Relaxed structures from a DFT study of ZrCl4 adsorbed on bare Cu2O(111)

They can include metastable forms and reference structures, such as a clean host or a free molecule. Learned potentials proposed many of the starting structures, and made any amorphous part.

A slab (Cl4Cu64O32Zr), relaxed in r2SCAN+rVV10 with the first 48 atoms held:
101
Lattice="11.9648 0 0 -5.9824 10.3618 0 0 0 30" pbc="T T F"
O 3.5 1.739 5
O 9.482 1.739 5
O 0.509 6.92 5
O 6.491 6.92 5
Cu -1.04 2.603 5.627
Cu 4.942 2.603 5.627
Cu -4.031 7.784 5.627
Cu 1.951 7.784 5.627
Cu 3.378 0.077 5.687
Cu 9.361 0.077 5.687
Cu 2.124 2.662 5.716
Cu 8.107 2.662 5.716
Cu 0.387 5.258 5.687
Cu 6.369 5.258 5.687
Cu -0.867 7.843 5.716
Cu 5.116 7.843 5.716
O 0.505 3.472 6.111
O 6.487 3.472 6.111
O -2.486 8.653 6.111
O 3.496 8.653 6.111
Cu -2.011 4.684 6.224
Cu 3.971 4.684 6.224
Cu -5.002 9.865 6.224
Cu 0.98 9.865 6.224
O -0.15 0.395 7.472
O 5.833 0.395 7.472
O -3.141 5.576 7.472
O 2.841 5.576 7.472
Cu 0.05 3.676 7.914
Cu 6.032 3.676 7.914
Cu -2.941 8.857 7.914
Cu 3.041 8.857 7.914
Cu 1.334 1.229 8.211
Cu 4.325 1.218 8.158
Cu 7.316 1.229 8.211
Cu 10.307 1.218 8.158
Cu -1.658 6.41 8.211
Cu 1.334 6.399 8.158
Cu 4.325 6.41 8.211
Cu 7.316 6.399 8.158
Cu 2.772 3.872 8.253
Cu 8.754 3.872 8.253
Cu -0.219 9.053 8.253
Cu 5.763 9.053 8.253
O 2.842 2.11 8.836
O 8.824 2.11 8.836
O -0.149 7.291 8.836
O 5.833 7.291 8.836
O 5.721 3.632 9.736
O -0.271 3.953 9.709
O -3.171 9.062 9.746
O 2.7 9.068 9.731
Cu -1.84 4.728 10.303
Cu 1.312 4.725 10.291
Cu -4.673 9.979 10.341
Cu 4.214 9.975 10.323
Cu -0.231 2.237 10.371
Cu 4.291 4.584 10.423
Cu 7.175 4.562 10.417
Cu -3.222 7.327 10.4
Cu 2.756 7.334 10.388
Cu -1.673 9.836 10.539
Cu 1.218 9.849 10.539
Cu 5.753 1.977 10.584
Cu 2.628 2.15 10.665
Cu 8.918 2.159 10.677
Cu 5.789 7.081 10.656
Cu -0.184 7.303 10.711
O -0.233 0.497 10.896
O 2.813 5.564 10.964
O 8.633 5.562 10.987
O 5.753 0.301 11.376
Cu -0.268 5.179 12.05
O 2.381 2.215 12.502
O 9.097 2.227 12.522
O 5.774 6.929 12.497
O -0.201 7.122 12.637
Cu -1.875 8.12 12.606
Cu 1.467 8.127 12.616
Cu 5.77 9.987 12.569
Cu 2.394 0.382 12.765
Cu 9.118 0.393 12.768
Cu 4.093 2.876 12.752
Cu 7.377 2.873 12.752
Cu 5.739 5.116 12.783
Cu -3.126 5.676 12.82
Cu 2.723 5.654 12.81
Cu 4.341 8.034 12.815
Cu 7.208 8.038 12.819
Cu -1.548 3.345 13.132
Cu 1.072 3.346 13.108
Cu -0.209 10.031 13.129
O -3.332 9.034 13.242
O 2.926 9.038 13.244
O 5.735 3.388 13.277
O -0.227 4.394 13.97
Zr -0.191 6.294 14.665
Cl -2.757 6.035 14.893
Cl 2.366 5.997 14.886
Cl -0.193 8.991 15.022
Cl -0.186 6.188 17.022

A slab (Cl4Cu64O32Zr), relaxed in r2SCAN+rVV10 with the first 48 atoms held:
101
Lattice="11.9648 0 0 -5.9824 10.3618 0 0 0 30" pbc="T T F"
O 3.5 1.739 5
O 9.482 1.739 5
O 0.509 6.92 5
O 6.491 6.92 5
Cu -1.04 2.603 5.627
Cu 4.942 2.603 5.627
Cu -4.031 7.784 5.627
Cu 1.951 7.784 5.627
Cu 3.378 0.077 5.687
Cu 9.361 0.077 5.687
Cu 2.124 2.662 5.716
Cu 8.107 2.662 5.716
Cu 0.387 5.258 5.687
Cu 6.369 5.258 5.687
Cu -0.867 7.843 5.716
Cu 5.116 7.843 5.716
O 0.505 3.472 6.111
O 6.487 3.472 6.111
O -2.486 8.653 6.111
O 3.496 8.653 6.111
Cu -2.011 4.684 6.224
Cu 3.971 4.684 6.224
Cu -5.002 9.865 6.224
Cu 0.98 9.865 6.224
O -0.15 0.395 7.472
O 5.833 0.395 7.472
O -3.141 5.576 7.472
O 2.841 5.576 7.472
Cu 0.05 3.676 7.914
Cu 6.032 3.676 7.914
Cu -2.941 8.857 7.914
Cu 3.041 8.857 7.914
Cu 1.334 1.229 8.211
Cu 4.325 1.218 8.158
Cu 7.316 1.229 8.211
Cu 10.307 1.218 8.158
Cu -1.658 6.41 8.211
Cu 1.334 6.399 8.158
Cu 4.325 6.41 8.211
Cu 7.316 6.399 8.158
Cu 2.772 3.872 8.253
Cu 8.754 3.872 8.253
Cu -0.219 9.053 8.253
Cu 5.763 9.053 8.253
O 2.842 2.11 8.836
O 8.824 2.11 8.836
O -0.149 7.291 8.836
O 5.833 7.291 8.836
O -0.281 3.82 9.723
O -3.225 9.037 9.731
O 2.62 9.077 9.705
O 5.795 3.794 9.767
Cu 1.237 4.756 10.242
Cu 7.324 4.675 10.349
Cu -0.286 2.075 10.358
Cu -1.747 4.688 10.428
Cu 4.324 4.728 10.367
Cu -3.167 7.308 10.39
Cu 2.663 7.366 10.414
Cu -4.742 9.864 10.4
Cu 4.141 9.881 10.4
Cu 5.757 2.093 10.476
Cu -1.765 9.918 10.469
Cu 1.188 9.934 10.501
Cu 5.532 7.345 10.634
Cu 2.765 1.911 10.725
Cu 8.906 2.091 10.662
Cu -0.247 7.058 10.658
O 2.764 5.576 10.899
O 11.67 0.346 11.016
O -3.189 5.597 11.087
O 5.688 0.407 11.22
Cu 1.116 3.213 12.013
O 5.292 7.43 12.448
O 9.118 2.072 12.483
O -0.31 6.747 12.484
Cu 2.611 0.006 12.636
O 2.479 1.885 12.635
Cu 2.849 5.173 12.688
Cu 7.882 5.406 12.731
Cu 7.038 7.995 12.736
Cu 8.7 0.323 12.831
Cu -1.856 7.713 12.754
Cu 1.047 7.937 12.833
Cu 11.663 0.108 12.868
Cu 5.522 5.659 12.904
Cu 3.746 8.305 12.851
Cu 5.225 0.697 12.984
Cu 7.642 3.032 12.994
Cu -1.232 2.731 13.066
Cu -0.014 5.067 13.143
O -3.316 8.645 13.208
O 2.253 9.084 13.484
O 6.517 4.314 13.703
O 0.235 3.419 13.992
Cu 5.444 2.893 14.187
Zr 1.737 2.233 14.539
Cl 3.113 4.503 14.69
Cl 0.195 0.236 14.948
Cl 4.449 1.133 14.959
Cl 1.945 2.326 16.914

A slab (Cl4Cu64O32Zr), relaxed in r2SCAN+rVV10 with the first 48 atoms held:
101
Lattice="11.9648 0 0 -5.9824 10.3618 0 0 0 30" pbc="T T F"
O 3.5 1.739 5
O 9.482 1.739 5
O 0.509 6.92 5
O 6.491 6.92 5
Cu -1.04 2.603 5.627
Cu 4.942 2.603 5.627
Cu -4.031 7.784 5.627
Cu 1.951 7.784 5.627
Cu 3.378 0.077 5.687
Cu 9.361 0.077 5.687
Cu 2.124 2.662 5.716
Cu 8.107 2.662 5.716
Cu 0.387 5.258 5.687
Cu 6.369 5.258 5.687
Cu -0.867 7.843 5.716
Cu 5.116 7.843 5.716
O 0.505 3.472 6.111
O 6.487 3.472 6.111
O -2.486 8.653 6.111
O 3.496 8.653 6.111
Cu -2.011 4.684 6.224
Cu 3.971 4.684 6.224
Cu -5.002 9.865 6.224
Cu 0.98 9.865 6.224
O -0.15 0.395 7.472
O 5.833 0.395 7.472
O -3.141 5.576 7.472
O 2.841 5.576 7.472
Cu 0.05 3.676 7.914
Cu 6.032 3.676 7.914
Cu -2.941 8.857 7.914
Cu 3.041 8.857 7.914
Cu 1.334 1.229 8.211
Cu 4.325 1.218 8.158
Cu 7.316 1.229 8.211
Cu 10.307 1.218 8.158
Cu -1.658 6.41 8.211
Cu 1.334 6.399 8.158
Cu 4.325 6.41 8.211
Cu 7.316 6.399 8.158
Cu 2.772 3.872 8.253
Cu 8.754 3.872 8.253
Cu -0.219 9.053 8.253
Cu 5.763 9.053 8.253
O 2.842 2.11 8.836
O 8.824 2.11 8.836
O -0.149 7.291 8.836
O 5.833 7.291 8.836
O -0.224 3.867 9.742
O 5.683 3.878 9.734
O 2.723 8.947 9.737
O -3.257 9.035 9.746
Cu -0.227 2.132 10.419
Cu 5.7 2.151 10.428
Cu 4.181 4.739 10.434
Cu -3.246 7.301 10.433
Cu 4.213 9.814 10.437
Cu -4.745 9.937 10.428
Cu -1.751 9.926 10.385
Cu 1.265 9.873 10.415
Cu 1.321 4.645 10.504
Cu -1.73 4.695 10.481
Cu 7.188 4.708 10.457
Cu 2.762 7.24 10.522
Cu -0.12 7.116 10.642
Cu 2.513 2.102 10.655
Cu 8.665 2.289 10.659
Cu 5.706 7.322 10.666
O 5.754 0.402 11.056
O 11.649 0.395 11.079
O 8.705 5.565 11.118
O 2.753 5.553 11.216
Cu 3.714 3.103 12.364
O 8.505 2.414 12.488
Cu 1.303 2.738 12.537
O -0.201 7.07 12.452
O 5.672 7.364 12.498
Cu -1.709 8.138 12.524
Cu 2.791 0.785 12.559
Cu 8.534 0.595 12.74
Cu -4.701 8.318 12.743
Cu 4.126 8.32 12.719
Cu 10.215 3.016 12.794
Cu 6.857 3.177 12.806
Cu -0.195 5.277 12.794
Cu 5.56 5.545 12.836
Cu 1.196 8.223 12.761
Cu 5.412 0.233 12.889
Cu 0.229 0.37 12.867
Cu 8.483 6.006 12.912
O -3.09 9.237 13.1
O 2.634 9.223 13.143
O -0.135 3.571 13.323
O 5.219 3.821 13.369
Cu 4.94 2.2 14.241
O 4.682 0.437 14.653
Cl 0.878 0.149 14.887
Cl -3.815 6.753 14.886
Zr -2.47 9.319 15.136
Cl -0.607 7.842 15.481
Cl -3.112 9.673 17.383

A slab (Cl4Cu64O32Zr), relaxed in r2SCAN+rVV10 with the first 48 atoms held:
101
Lattice="11.9648 0 0 -5.9824 10.3618 0 0 0 30" pbc="T T F"
O 3.5 1.739 5
O 9.482 1.739 5
O 0.509 6.92 5
O 6.491 6.92 5
Cu -1.04 2.603 5.627
Cu 4.942 2.603 5.627
Cu -4.031 7.784 5.627
Cu 1.951 7.784 5.627
Cu 3.378 0.077 5.687
Cu 9.361 0.077 5.687
Cu 2.124 2.662 5.716
Cu 8.107 2.662 5.716
Cu 0.387 5.258 5.687
Cu 6.369 5.258 5.687
Cu -0.867 7.843 5.716
Cu 5.116 7.843 5.716
O 0.505 3.472 6.111
O 6.487 3.472 6.111
O -2.486 8.653 6.111
O 3.496 8.653 6.111
Cu -2.011 4.684 6.224
Cu 3.971 4.684 6.224
Cu -5.002 9.865 6.224
Cu 0.98 9.865 6.224
O -0.15 0.395 7.472
O 5.833 0.395 7.472
O -3.141 5.576 7.472
O 2.841 5.576 7.472
Cu 0.05 3.676 7.914
Cu 6.032 3.676 7.914
Cu -2.941 8.857 7.914
Cu 3.041 8.857 7.914
Cu 1.334 1.229 8.211
Cu 4.325 1.218 8.158
Cu 7.316 1.229 8.211
Cu 10.307 1.218 8.158
Cu -1.658 6.41 8.211
Cu 1.334 6.399 8.158
Cu 4.325 6.41 8.211
Cu 7.316 6.399 8.158
Cu 2.772 3.872 8.253
Cu 8.754 3.872 8.253
Cu -0.219 9.053 8.253
Cu 5.763 9.053 8.253
O 2.842 2.11 8.836
O 8.824 2.11 8.836
O -0.149 7.291 8.836
O 5.833 7.291 8.836
O -0.295 3.884 9.731
O 5.799 3.882 9.746
O -3.253 8.816 9.736
O 2.723 9.131 9.71
Cu 1.218 4.792 10.322
Cu 4.297 4.798 10.341
Cu 1.155 9.908 10.303
Cu 4.305 9.905 10.292
Cu 5.75 2.147 10.399
Cu -0.239 2.151 10.39
Cu 2.759 7.415 10.369
Cu -1.798 9.744 10.416
Cu -4.684 9.765 10.426
Cu -1.778 4.666 10.537
Cu 7.297 4.655 10.538
Cu -3.223 7.16 10.582
Cu 2.792 1.899 10.656
Cu 8.782 2.122 10.712
Cu -0.057 7.34 10.676
Cu 5.616 7.332 10.665
O 2.753 5.675 10.895
O -0.179 0.383 10.969
O 5.644 0.381 10.983
O 8.741 5.484 11.373
Cu 2.728 10.361 12.051
O 2.771 1.748 12.496
O 0.122 7.406 12.521
O 5.367 7.398 12.502
O 8.757 1.941 12.638
Cu -1.539 2.946 12.615
Cu 7.085 2.94 12.608
Cu 2.768 4.807 12.57
Cu 5.832 0.49 12.819
Cu 11.678 0.479 12.813
Cu 1.337 2.854 12.813
Cu 4.205 2.857 12.819
Cu 0.138 5.573 12.768
Cu 5.378 5.566 12.766
Cu -1.598 8.054 12.751
Cu 7.082 8.056 12.753
Cu -3.238 10.297 12.782
Cu 8.752 4.853 13.127
Cu 1.439 8.528 13.131
Cu 4.058 8.527 13.113
O -0.079 3.857 13.242
O 5.628 3.855 13.244
O -3.24 8.568 13.275
O 2.757 9.575 13.972
Zr 8.756 1.114 14.667
Cl 6.192 0.846 14.893
Cl 11.317 0.829 14.888
Cl 8.758 3.813 15.02
Cl 8.758 1.007 17.023

A slab (Cl4Cu64O32Zr), relaxed in r2SCAN+rVV10 with the first 48 atoms held:
101
Lattice="11.9648 0 0 -5.9824 10.3618 0 0 0 30" pbc="T T F"
O 3.5 1.739 5
O 9.482 1.739 5
O 0.509 6.92 5
O 6.491 6.92 5
Cu -1.04 2.603 5.627
Cu 4.942 2.603 5.627
Cu -4.031 7.784 5.627
Cu 1.951 7.784 5.627
Cu 3.378 0.077 5.687
Cu 9.361 0.077 5.687
Cu 2.124 2.662 5.716
Cu 8.107 2.662 5.716
Cu 0.387 5.258 5.687
Cu 6.369 5.258 5.687
Cu -0.867 7.843 5.716
Cu 5.116 7.843 5.716
O 0.505 3.472 6.111
O 6.487 3.472 6.111
O -2.486 8.653 6.111
O 3.496 8.653 6.111
Cu -2.011 4.684 6.224
Cu 3.971 4.684 6.224
Cu -5.002 9.865 6.224
Cu 0.98 9.865 6.224
O -0.15 0.395 7.472
O 5.833 0.395 7.472
O -3.141 5.576 7.472
O 2.841 5.576 7.472
Cu 0.05 3.676 7.914
Cu 6.032 3.676 7.914
Cu -2.941 8.857 7.914
Cu 3.041 8.857 7.914
Cu 1.334 1.229 8.211
Cu 4.325 1.218 8.158
Cu 7.316 1.229 8.211
Cu 10.307 1.218 8.158
Cu -1.658 6.41 8.211
Cu 1.334 6.399 8.158
Cu 4.325 6.41 8.211
Cu 7.316 6.399 8.158
Cu 2.772 3.872 8.253
Cu 8.754 3.872 8.253
Cu -0.219 9.053 8.253
Cu 5.763 9.053 8.253
O 2.842 2.11 8.836
O 8.824 2.11 8.836
O -0.149 7.291 8.836
O 5.833 7.291 8.836
O -0.248 3.853 9.738
O 5.71 3.887 9.711
O 2.677 8.844 9.745
O -3.271 9.094 9.732
Cu 4.234 4.821 10.326
Cu -0.315 2.106 10.408
Cu 5.764 2.144 10.362
Cu -3.233 7.351 10.415
Cu -4.774 9.977 10.41
Cu -1.771 9.979 10.399
Cu -1.733 4.708 10.476
Cu 7.209 4.705 10.462
Cu 1.259 9.837 10.485
Cu 4.127 9.757 10.481
Cu 2.285 2.039 10.622
Cu 1.3 4.57 10.557
Cu 2.763 7.166 10.649
Cu 8.612 2.11 10.665
Cu -0.146 7.193 10.655
Cu 5.81 7.251 10.666
O 5.734 0.432 11.08
O 11.578 0.358 11.058
O 8.712 5.598 11.082
O 2.779 5.418 11.298
Cu 3.267 3.527 12.202
O 8.434 2.144 12.504
Cu 1.004 2.787 12.502
O -0.206 7.194 12.479
O 5.92 7.25 12.505
Cu -1.719 8.312 12.502
Cu -4.531 8.324 12.614
Cu 8.597 0.313 12.702
Cu 2.7 1.066 12.682
Cu 6.764 2.911 12.671
Cu -0.362 5.378 12.726
Cu 5.702 5.437 12.715
Cu 1.372 8.134 12.662
Cu 4.316 8.145 12.656
Cu 10.058 2.963 12.774
Cu 5.876 0.081 12.925
Cu 0.109 0.312 12.866
Cu -3.092 6.092 12.868
O 5.148 3.722 12.987
O -3.104 9.47 13.043
O -0.369 3.686 13.326
O 2.85 8.976 13.258
Cu 4.401 2.42 14.027
Cl -3.022 6.86 14.853
Cl -0.252 9.584 14.917
Cl -5.509 10.188 14.931
O 3.429 1.251 14.963
Zr -2.885 9.783 15.114
Cl -3.112 9.237 17.412

A slab (Cl4Cu64O32Zr, net moment 2 μB), relaxed in r2SCAN+rVV10 with the first 48 atoms held:
101
Lattice="11.9648 0 0 -5.9824 10.3618 0 0 0 30" pbc="T T F"
O 3.5 1.739 5
O 9.482 1.739 5
O 0.509 6.92 5
O 6.491 6.92 5
Cu -1.04 2.603 5.627
Cu 4.942 2.603 5.627
Cu -4.031 7.784 5.627
Cu 1.951 7.784 5.627
Cu 3.378 0.077 5.687
Cu 9.361 0.077 5.687
Cu 2.124 2.662 5.716
Cu 8.107 2.662 5.716
Cu 0.387 5.258 5.687
Cu 6.369 5.258 5.687
Cu -0.867 7.843 5.716
Cu 5.116 7.843 5.716
O 0.505 3.472 6.111
O 6.487 3.472 6.111
O -2.486 8.653 6.111
O 3.496 8.653 6.111
Cu -2.011 4.684 6.224
Cu 3.971 4.684 6.224
Cu -5.002 9.865 6.224
Cu 0.98 9.865 6.224
O -0.15 0.395 7.472
O 5.833 0.395 7.472
O -3.141 5.576 7.472
O 2.841 5.576 7.472
Cu 0.05 3.676 7.914
Cu 6.032 3.676 7.914
Cu -2.941 8.857 7.914
Cu 3.041 8.857 7.914
Cu 1.334 1.229 8.211
Cu 4.325 1.218 8.158
Cu 7.316 1.229 8.211
Cu 10.307 1.218 8.158
Cu -1.658 6.41 8.211
Cu 1.334 6.399 8.158
Cu 4.325 6.41 8.211
Cu 7.316 6.399 8.158
Cu 2.772 3.872 8.253
Cu 8.754 3.872 8.253
Cu -0.219 9.053 8.253
Cu 5.763 9.053 8.253
O 2.842 2.11 8.836
O 8.824 2.11 8.836
O -0.149 7.291 8.836
O 5.833 7.291 8.836
O -0.204 3.861 9.748
O 5.67 3.871 9.734
O -3.253 9.028 9.747
O 2.724 8.956 9.739
Cu -0.216 2.128 10.434
Cu 5.693 2.146 10.439
Cu -3.24 7.291 10.437
Cu -4.736 9.932 10.431
Cu -1.747 9.917 10.387
Cu 1.264 9.872 10.433
Cu 1.328 4.647 10.53
Cu -1.716 4.679 10.488
Cu 4.18 4.736 10.457
Cu 7.178 4.691 10.47
Cu 4.205 9.826 10.455
Cu -0.146 7.119 10.639
Cu 2.77 7.264 10.558
Cu 2.528 2.153 10.652
Cu 8.668 2.233 10.662
Cu 5.737 7.296 10.666
O 5.749 0.397 11.073
O 11.66 0.387 11.086
O 8.71 5.545 11.106
O 2.754 5.572 11.229
Cu 3.761 3.061 12.389
O -0.205 7.041 12.45
Cu 2.79 0.775 12.521
O 8.527 2.332 12.494
O 5.716 7.334 12.499
Cu -1.703 8.131 12.527
Cu 1.332 2.753 12.555
Cu 8.556 0.507 12.734
Cu 1.228 8.165 12.721
Cu -4.668 8.309 12.733
Cu 4.14 8.265 12.662
Cu 10.229 2.962 12.798
Cu 6.886 3.125 12.799
Cu -0.2 5.239 12.767
Cu 5.621 5.51 12.826
Cu 5.416 0.24 12.907
Cu 0.245 0.368 12.873
Cu -3.454 5.995 12.899
O -3.072 9.249 13.101
O 2.661 9.138 13.181
O -0.13 3.542 13.335
O 5.26 3.795 13.381
Cu 4.985 2.193 14.283
O 4.706 0.432 14.678
Cl 0.893 0.15 14.891
Cl -3.79 6.747 14.871
Zr -2.454 9.317 15.139
Cl -0.591 7.834 15.467
Cl -3.106 9.643 17.387
